Relaxed point defects in LiVO3 (R-3)

Each is one defect in a periodic cell, named by the atoms that it adds and removes. Nearby atoms may have rearranged, and its site needn't be the most stable one. Unless it was free, the lattice is the bulk crystal's, which may come from another functional.

O in place of one V atom (Li16O49V15, charge -5), loosely relaxed in r2SCAN:
80
Lattice="-4.8894 -8.4687 0 -9.7789 0 0 -4.8894 -2.8229 -9.3323" pbc="T T T"
V -7.314 -4.245 -9.091
V -14.689 -8.444 -8.937
V -9.692 -8.318 -8.934
V -12.139 -4.277 -8.94
O -8.972 -4.446 -8.644
O -13.773 -9.738 -8.256
O -8.847 -9.732 -8.284
O -11.319 -8.563 -8.334
O -6.436 -5.486 -8.292
O -13.817 -4.398 -8.309
O -6.711 -2.768 -8.33
O -11.625 -2.742 -8.272
O -16.228 -8.542 -8.197
O -13.988 -7.002 -8.241
O -11.372 -5.455 -8.088
O -9.072 -7.095 -8.023
Li -12.188 -7.107 -7.17
Li -9.886 -2.932 -7.219
Li -7.273 -6.952 -7.137
Li -4.93 -2.883 -7.133
Li -12.375 -10.02 -6.69
Li -17.194 -9.867 -6.693
Li -14.551 -5.72 -6.638
Li -9.796 -5.709 -6.514
O -5.808 -4.211 -5.957
O -15.398 -9.91 -5.886
O -10.534 -9.902 -5.932
O -13.133 -2.997 -5.95
O -13.137 -8.429 -5.788
O -15.556 -7.21 -5.775
O -8.354 -3.121 -5.816
O -10.703 -7.253 -5.71
O -12.775 -5.792 -5.711
O -10.655 -4.126 -5.696
O -8.273 -8.43 -5.601
O -7.997 -5.814 -5.64
V -14.714 -8.571 -5.08
V -9.91 -8.684 -5.021
V -7.124 -4.168 -4.95
V -12.482 -4.122 -4.919
V -9.792 -3.059 -4.422
V -12.182 -7.012 -4.339
V -7.431 -6.998 -4.317
O -11.282 -8.469 -3.666
O -6.389 -8.326 -3.653
O -13.573 -4.394 -3.662
O -6.827 -3.095 -3.688
O -11.439 -3.006 -3.697
O -9.22 -1.491 -3.716
O -13.734 -7.275 -3.602
O -6.622 -5.611 -3.592
O -9.04 -4.22 -3.476
O -8.86 -7.142 -3.427
O -11.455 -5.803 -3.435
O -4.089 -1.194 -3.404
O -4.769 -2.313 -2.873
Li -7.398 -1.465 -2.829
Li -2.235 -1.419 -2.765
Li -4.833 -5.675 -2.724
Li -9.765 -5.674 -2.495
Li -14.704 -8.401 -2.202
Li -12.137 -4.26 -2.16
Li -7.366 -4.242 -2.155
Li -9.836 -8.275 -2.103
O -12.975 -8.356 -1.15
O -5.756 -6.85 -1.17
O -2.98 -2.621 -1.228
O -7.958 -8.419 -1.122
O -5.469 -4.116 -1.054
O -8.139 -2.656 -1.058
V -4.748 -2.563 -1.099
O -10.594 -1.47 -1.084
O -10.685 -6.845 -1.006
O -13.153 -5.663 -0.992
O -8.237 -5.726 -1.047
O -10.391 -4.215 -1.019
O -5.976 -1.265 -1.043
V -7.265 -7.015 -0.387
V -12.3 -7.061 -0.327
V -9.704 -2.758 -0.329

O in place of one V atom (Li16O49V15, charge +2, atomic moments summing to 0.9 μB), loosely relaxed in r2SCAN:
80
Lattice="-4.8894 -8.4687 0 -9.7789 0 0 -4.8894 -2.8229 -9.3323" pbc="T T T"
V -9.748 -8.434 -8.997
V -12.235 -4.22 -8.997
V -7.324 -4.214 -9.039
V -14.64 -8.483 -8.922
O -8.836 -9.719 -8.276
O -11.339 -8.601 -8.329
O -13.973 -7.024 -8.27
O -9.128 -7.008 -8.266
O -11.288 -5.5 -8.309
O -6.384 -5.488 -8.333
O -13.784 -4.386 -8.268
O -8.884 -4.401 -8.303
O -11.574 -2.778 -8.303
O -6.695 -2.764 -8.31
O -13.756 -9.77 -8.205
O -16.231 -8.602 -8.236
Li -7.309 -6.985 -7.426
Li -9.824 -2.891 -7.435
Li -12.162 -7.071 -7.319
Li -4.84 -2.802 -7.225
Li -12.307 -9.939 -6.794
Li -17.084 -9.798 -6.787
Li -14.49 -5.667 -6.793
Li -9.796 -5.657 -6.757
O -5.75 -4.175 -6.027
O -10.55 -9.843 -5.937
O -7.992 -5.805 -5.876
O -12.957 -2.944 -5.937
O -13.109 -8.286 -5.836
O -15.533 -7.128 -5.763
O -10.543 -4.05 -5.803
O -15.283 -9.864 -5.706
O -10.735 -7.167 -5.741
O -8.252 -8.395 -5.631
O -12.787 -5.643 -5.638
O -8.172 -2.984 -5.599
V -7.172 -4.406 -5.282
V -9.997 -8.598 -5.053
V -12.131 -4.064 -5.088
V -14.56 -8.282 -5.002
V -9.769 -2.593 -4.551
V -7.519 -7.249 -4.435
V -12.132 -6.908 -4.332
O -6.657 -5.469 -3.757
O -11.227 -8.384 -3.664
O -11.232 -3.012 -3.668
O -4.103 -1.64 -3.678
O -6.428 -8.272 -3.602
O -13.747 -7.213 -3.63
O -3.946 -3.903 -3.565
O -4.759 -2.821 -3.631
O -9.052 -1.397 -3.582
O -8.864 -7.171 -3.464
O -11.56 -5.626 -3.438
O -8.901 -4.248 -3.405
O -7.573 -4.134 -3.25
Li -4.882 -5.6 -2.577
Li -2.319 -1.454 -2.616
Li -7.364 -1.227 -2.512
Li -9.807 -5.697 -2.415
Li -14.666 -8.429 -2.002
Li -12.156 -4.209 -1.959
Li -9.783 -8.403 -1.924
Li -7.332 -4.233 -1.24
O -12.864 -8.462 -1.09
O -7.959 -8.508 -1.103
O -5.771 -6.866 -1.145
O -13.149 -5.754 -1.085
O -10.405 -4.239 -1.055
O -5.471 -4.24 -1.101
O -8.211 -2.586 -1.082
O -3.298 -2.637 -1.11
O -10.699 -1.521 -1.132
O -5.799 -1.535 -1.143
O -10.652 -6.872 -1.032
O -8.291 -5.818 -1.026
V -7.287 -7.081 -0.37
V -9.801 -2.786 -0.37
V -4.865 -2.772 -0.384
V -12.235 -7.033 -0.345

O in place of one V atom (Li16O49V15, charge -2, atomic moments summing to 0.9 μB), loosely relaxed in r2SCAN:
80
Lattice="-4.8894 -8.4687 0 -9.7789 0 0 -4.8894 -2.8229 -9.3323" pbc="T T T"
V -14.653 -8.465 -8.971
V -9.761 -8.467 -8.996
V -12.216 -4.246 -9.019
V -7.336 -4.233 -8.98
O -13.742 -9.754 -8.26
O -8.84 -9.752 -8.294
O -16.233 -8.616 -8.282
O -11.341 -8.617 -8.308
O -14 -7.035 -8.255
O -9.13 -7.04 -8.255
O -11.29 -5.511 -8.287
O -6.387 -5.503 -8.285
O -13.778 -4.402 -8.29
O -8.892 -4.407 -8.251
O -11.559 -2.798 -8.334
O -6.692 -2.782 -8.28
Li -12.195 -7.069 -7.218
Li -7.328 -6.988 -7.199
Li -9.797 -2.856 -7.244
Li -4.913 -2.804 -7.105
Li -17.122 -9.767 -6.729
Li -14.615 -5.669 -6.671
Li -12.36 -9.915 -6.643
Li -9.692 -5.631 -6.564
O -13.02 -2.936 -6.01
O -15.328 -9.872 -5.861
O -10.528 -9.799 -5.922
O -5.771 -4.143 -5.889
O -15.59 -7.183 -5.816
O -10.735 -7.134 -5.762
O -10.625 -4.082 -5.784
O -13.124 -8.288 -5.725
O -8.274 -8.346 -5.698
O -8.325 -3.042 -5.742
O -7.975 -5.766 -5.629
O -12.888 -5.631 -5.635
V -14.742 -8.484 -5.068
V -9.916 -8.519 -5.088
V -12.238 -4.049 -5.099
V -7.108 -4.14 -4.915
V -9.694 -2.935 -4.367
V -12.236 -6.993 -4.302
V -7.433 -6.99 -4.35
O -11.253 -8.377 -3.654
O -6.369 -8.319 -3.681
O -11.393 -2.986 -3.723
O -13.773 -7.2 -3.554
O -6.656 -5.62 -3.573
O -3.923 -3.948 -3.573
O -6.768 -3.086 -3.627
O -4.016 -1.603 -3.627
O -9.164 -1.439 -3.64
O -8.88 -7.295 -3.483
O -11.59 -5.654 -3.481
O -9.023 -4.176 -3.477
O -4.581 -2.764 -3.243
Li -7.343 -1.455 -2.771
Li -4.906 -5.63 -2.663
Li -2.231 -1.388 -2.734
Li -9.797 -5.738 -2.601
Li -14.649 -8.451 -2.147
Li -9.763 -8.473 -2.078
Li -12.138 -4.235 -2.072
Li -7.363 -4.232 -2.094
O -12.854 -8.496 -1.121
O -7.963 -8.518 -1.07
O -10.647 -6.899 -1.078
O -5.762 -6.908 -1.099
O -13.143 -5.773 -1.087
O -8.258 -5.792 -1.066
O -10.412 -4.257 -1.051
O -5.511 -4.267 -1.079
O -8.201 -2.659 -1.076
O -5.784 -1.554 -1.099
O -10.684 -1.542 -1.113
O -3.284 -2.685 -1.022
V -12.223 -7.066 -0.379
V -7.314 -7.067 -0.36
V -9.775 -2.801 -0.358
V -4.878 -2.827 -0.349

O in place of one V atom (Li16O49V15, charge -4, atomic moments summing to 0.9 μB), loosely relaxed in r2SCAN:
80
Lattice="-4.8894 -8.4687 0 -9.7789 0 0 -4.8894 -2.8229 -9.3323" pbc="T T T"
V -14.654 -8.451 -8.958
V -9.75 -8.417 -9.032
V -12.19 -4.232 -9.01
V -7.335 -4.219 -8.982
O -13.741 -9.736 -8.251
O -8.84 -9.708 -8.304
O -16.237 -8.593 -8.272
O -11.321 -8.552 -8.331
O -13.995 -7.015 -8.254
O -9.092 -6.99 -8.34
O -11.269 -5.512 -8.329
O -6.404 -5.484 -8.276
O -13.776 -4.405 -8.305
O -8.904 -4.359 -8.302
O -11.576 -2.787 -8.288
O -6.679 -2.743 -8.294
Li -12.183 -7.064 -7.184
Li -7.31 -6.983 -7.166
Li -9.854 -2.903 -7.16
Li -4.932 -2.857 -7.078
Li -17.17 -9.859 -6.69
Li -12.374 -10.002 -6.628
Li -14.589 -5.706 -6.614
Li -9.76 -5.607 -6.426
O -10.527 -9.854 -5.957
O -15.389 -9.894 -5.892
O -5.804 -4.173 -5.93
O -13.131 -2.958 -5.939
O -13.135 -8.391 -5.783
O -15.566 -7.203 -5.79
O -10.702 -7.196 -5.761
O -8.357 -3.087 -5.769
O -8.257 -8.389 -5.688
O -7.988 -5.806 -5.658
O -12.787 -5.749 -5.727
O -10.667 -4.081 -5.67
V -14.719 -8.557 -5.079
V -9.891 -8.613 -5.083
V -7.136 -4.152 -4.937
V -12.483 -4.102 -4.928
V -12.187 -7.007 -4.351
V -9.814 -3.035 -4.378
V -7.423 -6.99 -4.343
O -11.257 -8.452 -3.694
O -6.383 -8.318 -3.665
O -11.458 -2.966 -3.65
O -9.221 -1.459 -3.7
O -13.728 -7.251 -3.593
O -6.642 -5.617 -3.585
O -3.782 -4.34 -3.637
O -6.838 -3.118 -3.645
O -8.866 -7.179 -3.468
O -11.461 -5.79 -3.462
O -9.066 -4.209 -3.452
O -4.091 -1.184 -3.455
O -4.721 -2.296 -3.147
Li -7.382 -1.475 -2.876
Li -4.856 -5.628 -2.771
Li -2.274 -1.371 -2.706
Li -9.769 -5.72 -2.544
Li -14.654 -8.447 -2.217
Li -12.204 -4.222 -2.17
Li -9.792 -8.372 -2.1
Li -7.367 -4.242 -2.14
O -5.5 -4.221 -1.153
O -12.88 -8.461 -1.092
O -7.964 -8.463 -1.07
O -5.752 -6.876 -1.108
O -13.125 -5.757 -1.1
O -8.193 -2.653 -1.096
O -10.656 -1.501 -1.092
O -5.818 -1.454 -1.073
O -10.638 -6.891 -1.041
O -8.256 -5.754 -1.043
O -10.429 -4.232 -1.034
O -3.214 -2.618 -1.049
V -4.852 -2.773 -0.476
V -12.234 -7.044 -0.362
V -7.297 -7.043 -0.355
V -9.753 -2.782 -0.361

O in place of one V atom (Li16O49V15, charge -6, atomic moments summing to 1 μB), relaxed in r2SCAN:
80
Lattice="-4.8894 -8.4687 0 -9.7789 0 0 -4.8894 -2.8229 -9.3323" pbc="T T T"
V -12.028 -4.466 -9.112
V -9.674 -8.283 -9.036
V -7.629 -4.296 -9.044
V -14.672 -8.467 -8.872
O -8.827 -9.775 -8.355
O -11.284 -8.613 -8.396
O -6.499 -5.475 -8.37
O -13.816 -4.442 -8.367
O -11.623 -2.877 -8.377
O -6.736 -2.795 -8.358
O -13.808 -9.785 -8.163
O -16.239 -8.585 -8.174
O -13.975 -7.073 -8.146
O -9.056 -7.103 -8.083
O -11.387 -5.582 -8.097
O -8.929 -4.318 -8.044
Li -4.91 -2.843 -7.316
Li -12.163 -7.205 -7.19
Li -7.259 -6.948 -7.179
Li -9.988 -2.835 -7.193
Li -17.212 -9.766 -6.751
Li -12.361 -10.041 -6.738
Li -14.498 -5.654 -6.716
Li -9.765 -5.618 -6.56
O -10.501 -9.76 -6.129
O -5.741 -4.128 -5.877
O -15.389 -9.885 -5.847
O -13.108 -8.385 -5.772
O -15.521 -7.179 -5.816
O -13.091 -2.919 -5.816
O -8.297 -8.268 -5.694
O -10.726 -7.171 -5.667
O -7.932 -5.694 -5.609
O -12.833 -5.635 -5.59
O -10.649 -4.053 -5.588
O -8.212 -3.028 -5.582
V -14.701 -8.516 -5.087
V -9.902 -8.664 -5.044
V -7.039 -4.171 -4.862
V -12.466 -4.051 -4.797
V -12.157 -6.973 -4.296
V -7.426 -6.985 -4.315
V -9.772 -3.015 -4.303
O -6.389 -8.319 -3.684
O -4.88 -1.924 -3.719
O -9.173 -1.44 -3.675
O -11.277 -8.398 -3.649
O -13.742 -7.241 -3.617
O -6.514 -5.653 -3.622
O -11.415 -2.94 -3.571
O -8.851 -9.325 -3.466
O -8.81 -6.971 -3.381
O -11.499 -5.723 -3.387
O -9.01 -4.167 -3.363
O -3.83 -4.174 -3.386
O -6.616 -3.254 -3.367
Li -7.385 -1.492 -2.758
Li -4.806 -5.756 -2.643
Li -2.284 -1.351 -2.631
Li -9.806 -5.644 -2.383
Li -14.655 -8.497 -2.257
V -4.921 -2.962 -2.14
Li -9.815 -8.358 -1.994
Li -7.413 -4.366 -1.98
Li -12.138 -4.217 -1.952
O -12.92 -8.447 -1.263
O -5.807 -7.037 -1.238
O -5.477 -4.381 -1.193
O -3.348 -2.566 -1.219
O -5.904 -1.621 -1.192
O -10.61 -1.536 -1.241
O -8.081 -8.525 -1.021
O -10.685 -6.908 -0.989
O -8.253 -5.818 -0.967
O -13.131 -5.74 -1.029
O -8.171 -2.75 -1.04
O -10.412 -4.249 -0.95
V -12.305 -7.18 -0.35
V -7.229 -7.123 -0.345
V -9.799 -2.693 -0.326

Li in place of one O atom (Li17O47V16, charge +1, atomic moments summing to 1.9 μB), loosely relaxed in r2SCAN:
80
Lattice="-4.8894 -8.4687 0 -9.7789 0 0 -4.8894 -2.8229 -9.3323" pbc="T T T"
V -9.788 -8.513 -8.998
V -7.308 -4.249 -9.016
V -14.653 -8.43 -8.936
V -12.157 -4.244 -8.937
O -9.058 -7.046 -8.378
O -8.833 -9.754 -8.26
O -13.686 -9.724 -8.259
O -6.4 -5.495 -8.259
O -13.768 -4.415 -8.272
O -8.884 -4.43 -8.32
O -6.703 -2.796 -8.287
O -16.215 -8.649 -8.227
O -11.309 -8.605 -8.231
O -14.012 -7.012 -8.211
O -11.245 -5.54 -8.241
O -11.534 -2.838 -8.173
Li -9.668 -2.78 -7.477
Li -7.308 -7.062 -7.299
Li -4.9 -2.823 -7.346
Li -12.196 -7.027 -7.224
Li -9.667 -5.919 -7.004
Li -17.095 -9.903 -6.694
Li -12.304 -9.862 -6.727
Li -14.639 -5.594 -6.711
O -10.529 -9.865 -5.808
O -8.224 -8.349 -5.759
O -15.618 -7.115 -5.762
O -5.855 -4.036 -5.754
O -8.571 -3.059 -5.809
O -13.217 -2.942 -5.761
O -15.294 -9.823 -5.724
O -13.09 -8.236 -5.715
O -10.661 -7.107 -5.652
O -8.145 -5.764 -5.727
O -12.821 -5.591 -5.712
V -9.731 -8.525 -4.991
V -14.691 -8.366 -5.022
V -7.362 -4.321 -4.974
V -12.623 -4.175 -4.738
Li -9.776 -5.73 -4.586
V -9.599 -2.709 -4.361
V -5.137 -2.651 -4.434
V -12.203 -7.059 -4.291
V -7.34 -7.01 -4.325
O -11.292 -3.068 -3.995
O -6.404 -8.311 -3.631
O -13.798 -7.171 -3.599
O -8.911 -7.133 -3.586
O -11.504 -5.584 -3.599
O -6.683 -5.589 -3.587
O -8.93 -4.166 -3.613
O -4.088 -4.096 -3.559
O -6.608 -2.895 -3.619
O -4.268 -1.275 -3.621
O -11.327 -8.319 -3.546
O -9.086 -1.33 -3.528
Li -2.474 -1.403 -2.718
Li -4.932 -5.666 -2.588
Li -7.317 -1.35 -2.522
Li -9.773 -5.629 -2.336
Li -14.652 -8.453 -2.017
Li -9.773 -8.475 -2.05
Li -7.33 -4.218 -2.042
Li -12.173 -4.288 -1.895
O -3.296 -2.649 -1.159
O -7.961 -8.47 -1.115
O -13.107 -5.824 -1.108
O -5.522 -4.276 -1.116
O -8.191 -2.676 -1.072
O -10.688 -1.565 -1.103
O -5.816 -1.551 -1.051
O -12.833 -8.515 -1.012
O -10.621 -6.916 -1.022
O -5.751 -6.882 -1.049
O -8.246 -5.749 -1.046
O -10.408 -4.274 -1.005
V -7.351 -7.062 -0.354
V -4.848 -2.853 -0.417
V -12.202 -7.055 -0.33
V -9.733 -2.792 -0.339

Li in place of one O atom (Li17O47V16, charge +3), loosely relaxed in r2SCAN:
80
Lattice="-4.8894 -8.4687 0 -9.7789 0 0 -4.8894 -2.8229 -9.3323" pbc="T T T"
V -9.776 -8.506 -8.996
V -7.308 -4.24 -9.003
V -14.649 -8.439 -8.933
V -12.172 -4.238 -8.944
O -9.055 -7.044 -8.377
O -11.247 -5.538 -8.266
O -6.4 -5.495 -8.252
O -13.768 -4.417 -8.26
O -8.892 -4.418 -8.314
O -6.697 -2.797 -8.269
O -13.672 -9.71 -8.245
O -8.823 -9.745 -8.248
O -16.208 -8.663 -8.215
O -11.301 -8.615 -8.225
O -14.024 -7.009 -8.209
O -11.537 -2.836 -8.175
Li -9.661 -2.78 -7.547
Li -7.291 -7.074 -7.409
Li -12.223 -7.019 -7.351
Li -4.874 -2.829 -7.415
Li -9.679 -5.841 -7.093
Li -12.246 -9.851 -6.77
Li -14.65 -5.611 -6.769
Li -17.095 -9.908 -6.732
O -10.62 -7.089 -5.753
O -8.123 -5.682 -5.791
O -5.886 -4.049 -5.76
O -13.192 -2.969 -5.753
O -8.438 -2.979 -5.751
O -15.249 -9.868 -5.69
O -10.467 -9.884 -5.723
O -8.196 -8.323 -5.709
O -13.085 -8.222 -5.708
O -15.63 -7.167 -5.727
O -12.847 -5.621 -5.719
V -7.42 -4.304 -5.059
V -14.662 -8.392 -4.998
V -9.77 -8.402 -5.026
V -12.626 -4.21 -4.743
Li -9.785 -5.704 -4.584
V -5.101 -2.654 -4.377
V -7.313 -7.098 -4.325
V -12.267 -7.048 -4.309
V -9.649 -2.674 -4.325
O -11.311 -3.063 -3.957
O -11.513 -5.57 -3.664
O -6.748 -5.592 -3.672
O -8.927 -4.158 -3.677
O -11.302 -8.294 -3.628
O -6.403 -8.311 -3.562
O -13.802 -7.19 -3.564
O -8.947 -7.193 -3.64
O -4.156 -4.136 -3.619
O -6.577 -2.905 -3.606
O -4.301 -1.391 -3.578
O -9.115 -1.331 -3.469
Li -2.443 -1.406 -2.571
Li -4.985 -5.666 -2.543
Li -7.308 -1.342 -2.494
Li -9.783 -5.636 -2.307
Li -9.777 -8.467 -1.952
Li -7.349 -4.209 -1.978
Li -14.625 -8.462 -1.896
Li -12.179 -4.289 -1.787
O -3.3 -2.65 -1.156
O -7.957 -8.472 -1.104
O -5.748 -6.879 -1.052
O -13.113 -5.832 -1.104
O -8.244 -5.758 -1.054
O -5.524 -4.275 -1.128
O -8.201 -2.666 -1.072
O -10.7 -1.565 -1.09
O -5.816 -1.546 -1.076
O -12.824 -8.515 -1.014
O -10.619 -6.903 -1.023
O -10.4 -4.275 -1.014
V -4.862 -2.846 -0.43
V -12.197 -7.056 -0.322
V -7.341 -7.055 -0.35
V -9.74 -2.801 -0.335

Li in place of one O atom (Li17O47V16, charge +2, atomic moments summing to 1 μB), loosely relaxed in r2SCAN:
80
Lattice="-4.8894 -8.4687 0 -9.7789 0 0 -4.8894 -2.8229 -9.3323" pbc="T T T"
V -9.778 -8.504 -9
V -7.308 -4.248 -9.008
V -14.646 -8.436 -8.934
V -12.164 -4.238 -8.943
O -9.049 -7.045 -8.376
O -8.824 -9.749 -8.258
O -11.241 -5.539 -8.259
O -13.765 -4.414 -8.263
O -8.889 -4.426 -8.313
O -6.699 -2.796 -8.281
O -13.675 -9.717 -8.249
O -16.207 -8.662 -8.219
O -11.3 -8.607 -8.232
O -14.015 -7.011 -8.206
O -6.398 -5.494 -8.247
O -11.53 -2.838 -8.176
Li -9.658 -2.776 -7.502
Li -7.288 -7.081 -7.357
Li -4.881 -2.818 -7.39
Li -12.204 -7.017 -7.285
Li -9.677 -5.888 -7.056
Li -12.274 -9.852 -6.758
Li -17.092 -9.899 -6.709
Li -14.647 -5.615 -6.749
O -10.518 -9.857 -5.778
O -8.126 -5.692 -5.753
O -5.882 -4.04 -5.767
O -13.189 -2.955 -5.751
O -8.487 -3.008 -5.768
O -15.263 -9.859 -5.692
O -8.197 -8.311 -5.731
O -13.085 -8.233 -5.71
O -15.62 -7.156 -5.742
O -10.641 -7.092 -5.699
O -12.854 -5.611 -5.71
V -9.75 -8.479 -5.015
V -14.667 -8.382 -5
V -7.403 -4.29 -5.027
V -12.638 -4.199 -4.729
Li -9.783 -5.725 -4.589
V -5.138 -2.664 -4.419
V -12.231 -7.054 -4.309
V -7.326 -7.076 -4.316
V -9.652 -2.681 -4.324
O -11.315 -3.047 -3.925
O -6.714 -5.592 -3.656
O -8.943 -4.162 -3.657
O -11.31 -8.299 -3.587
O -6.401 -8.313 -3.576
O -13.797 -7.192 -3.583
O -8.923 -7.161 -3.611
O -11.512 -5.567 -3.644
O -4.124 -4.115 -3.584
O -6.626 -2.928 -3.63
O -4.288 -1.33 -3.629
O -9.109 -1.333 -3.477
Li -2.473 -1.423 -2.655
Li -4.961 -5.671 -2.563
Li -7.305 -1.347 -2.51
Li -9.777 -5.627 -2.316
Li -9.775 -8.467 -2.016
Li -7.339 -4.22 -2.011
Li -14.643 -8.459 -1.944
Li -12.172 -4.278 -1.842
O -3.296 -2.646 -1.152
O -7.96 -8.469 -1.11
O -5.747 -6.879 -1.058
O -13.107 -5.83 -1.11
O -5.52 -4.275 -1.124
O -8.196 -2.674 -1.071
O -10.693 -1.567 -1.088
O -5.816 -1.549 -1.073
O -12.823 -8.517 -1.015
O -10.615 -6.906 -1.025
O -8.244 -5.754 -1.048
O -10.403 -4.274 -1.008
V -7.341 -7.062 -0.354
V -4.858 -2.845 -0.426
V -12.196 -7.055 -0.327
V -9.733 -2.799 -0.333

Li in place of one V atom (Li17O48V15, charge -4), loosely relaxed in r2SCAN:
80
Lattice="-4.8894 -8.4687 0 -9.7789 0 0 -4.8894 -2.8229 -9.3323" pbc="T T T"
V -14.667 -8.468 -8.955
V -9.762 -8.456 -8.998
V -12.22 -4.254 -8.998
V -7.352 -4.225 -8.997
O -13.75 -9.755 -8.253
O -8.844 -9.747 -8.285
O -16.242 -8.617 -8.257
O -11.337 -8.615 -8.299
O -14.009 -7.032 -8.256
O -9.125 -7.031 -8.27
O -11.3 -5.517 -8.266
O -6.425 -5.509 -8.296
O -13.797 -4.401 -8.285
O -8.906 -4.387 -8.27
O -11.571 -2.811 -8.299
O -6.69 -2.787 -8.287
Li -12.142 -7.072 -7.11
Li -7.358 -6.981 -7.109
Li -9.83 -2.883 -7.112
Li -4.889 -2.825 -7.143
Li -12.29 -9.937 -6.635
Li -17.128 -9.792 -6.632
Li -14.584 -5.675 -6.633
Li -9.779 -5.646 -6.301
O -10.473 -9.87 -5.908
O -5.771 -4.136 -5.908
O -13.091 -2.93 -5.905
O -15.357 -9.875 -5.811
O -13.108 -8.363 -5.817
O -15.543 -7.172 -5.815
O -8.246 -8.254 -5.731
O -12.806 -5.668 -5.73
O -8.283 -3.007 -5.733
O -10.733 -7.187 -5.627
O -7.97 -5.699 -5.624
O -10.633 -4.05 -5.624
V -14.666 -8.469 -5.077
V -9.771 -8.707 -4.933
V -12.432 -4.121 -4.933
V -7.132 -4.109 -4.937
Li -4.89 -2.823 -4.353
V -12.102 -7.023 -4.314
V -7.42 -6.967 -4.312
V -9.814 -2.94 -4.316
O -6.417 -8.298 -3.661
O -13.757 -7.234 -3.666
O -9.165 -1.404 -3.664
O -11.316 -8.413 -3.584
O -6.608 -5.594 -3.582
O -3.796 -4.191 -3.621
O -6.623 -3.084 -3.624
O -11.409 -2.927 -3.582
O -4.251 -1.192 -3.624
O -8.857 -7.101 -3.44
O -11.5 -5.713 -3.44
O -8.975 -4.116 -3.442
Li -4.794 -5.627 -2.836
Li -7.365 -1.5 -2.839
Li -2.509 -1.34 -2.837
Li -9.777 -5.643 -2.562
Li -14.67 -8.468 -2.251
Li -9.789 -8.487 -2.158
Li -12.237 -4.214 -2.155
Li -7.312 -4.229 -2.158
O -12.88 -8.49 -1.089
O -7.982 -8.489 -1.068
O -5.762 -6.91 -1.089
O -13.142 -5.779 -1.071
O -5.525 -4.26 -1.069
O -8.212 -2.666 -1.066
O -3.326 -2.654 -1.069
O -5.819 -1.554 -1.073
O -10.694 -1.538 -1.092
O -10.645 -6.911 -1.043
O -8.249 -5.764 -1.044
O -10.441 -4.26 -1.042
V -12.23 -7.073 -0.356
V -7.315 -7.055 -0.356
V -9.79 -2.808 -0.355
V -4.89 -2.822 -0.352

Li in place of one V atom (Li17O48V15, charge -3, atomic moments summing to 0.8 μB), loosely relaxed in r2SCAN:
80
Lattice="-4.8894 -8.4687 0 -9.7789 0 0 -4.8894 -2.8229 -9.3323" pbc="T T T"
V -14.667 -8.468 -8.952
V -9.762 -8.458 -8.994
V -12.222 -4.252 -8.994
V -7.349 -4.224 -8.996
O -8.844 -9.747 -8.28
O -16.241 -8.618 -8.252
O -11.339 -8.618 -8.295
O -14.01 -7.031 -8.252
O -9.127 -7.032 -8.263
O -11.301 -5.514 -8.261
O -6.42 -5.508 -8.291
O -13.798 -4.402 -8.28
O -8.903 -4.39 -8.266
O -11.572 -2.807 -8.294
O -6.691 -2.787 -8.282
O -13.749 -9.754 -8.248
Li -4.889 -2.824 -7.194
Li -12.148 -7.084 -7.145
Li -7.342 -6.984 -7.146
Li -9.832 -2.873 -7.149
Li -12.294 -9.927 -6.669
Li -17.112 -9.798 -6.671
Li -14.588 -5.687 -6.668
Li -9.777 -5.647 -6.361
O -10.472 -9.864 -5.922
O -5.775 -4.139 -5.908
O -13.088 -2.935 -5.916
O -15.346 -9.881 -5.795
O -13.105 -8.355 -5.8
O -15.548 -7.177 -5.802
O -8.24 -8.275 -5.71
O -12.812 -5.663 -5.709
O -8.273 -3.007 -5.716
O -10.737 -7.18 -5.632
O -7.97 -5.708 -5.636
O -10.627 -4.05 -5.634
V -14.664 -8.467 -5.066
V -9.798 -8.682 -4.963
V -7.149 -4.156 -4.965
V -12.389 -4.106 -4.959
Li -4.897 -2.822 -4.419
V -12.115 -7.025 -4.304
V -7.407 -6.983 -4.3
V -9.808 -2.918 -4.309
O -13.756 -7.23 -3.652
O -11.304 -8.418 -3.585
O -6.418 -8.304 -3.646
O -6.608 -5.587 -3.588
O -3.81 -4.2 -3.639
O -6.628 -3.078 -3.629
O -11.418 -2.924 -3.594
O -9.158 -1.403 -3.648
O -4.277 -1.205 -3.625
O -8.967 -4.107 -3.451
O -8.852 -7.101 -3.445
O -11.505 -5.708 -3.446
Li -4.809 -5.629 -2.777
Li -7.356 -1.486 -2.778
Li -2.516 -1.346 -2.779
Li -9.774 -5.64 -2.547
Li -14.671 -8.469 -2.204
Li -9.786 -8.471 -2.121
Li -12.236 -4.22 -2.131
Li -7.317 -4.231 -2.128
O -12.876 -8.491 -1.088
O -7.981 -8.489 -1.066
O -5.763 -6.906 -1.089
O -13.144 -5.779 -1.07
O -5.523 -4.259 -1.073
O -8.212 -2.663 -1.065
O -3.328 -2.651 -1.077
O -5.819 -1.554 -1.075
O -10.698 -1.54 -1.092
O -10.645 -6.906 -1.042
O -8.251 -5.764 -1.044
O -10.439 -4.26 -1.043
V -12.229 -7.072 -0.354
V -7.316 -7.052 -0.355
V -9.79 -2.809 -0.355
V -4.89 -2.821 -0.351
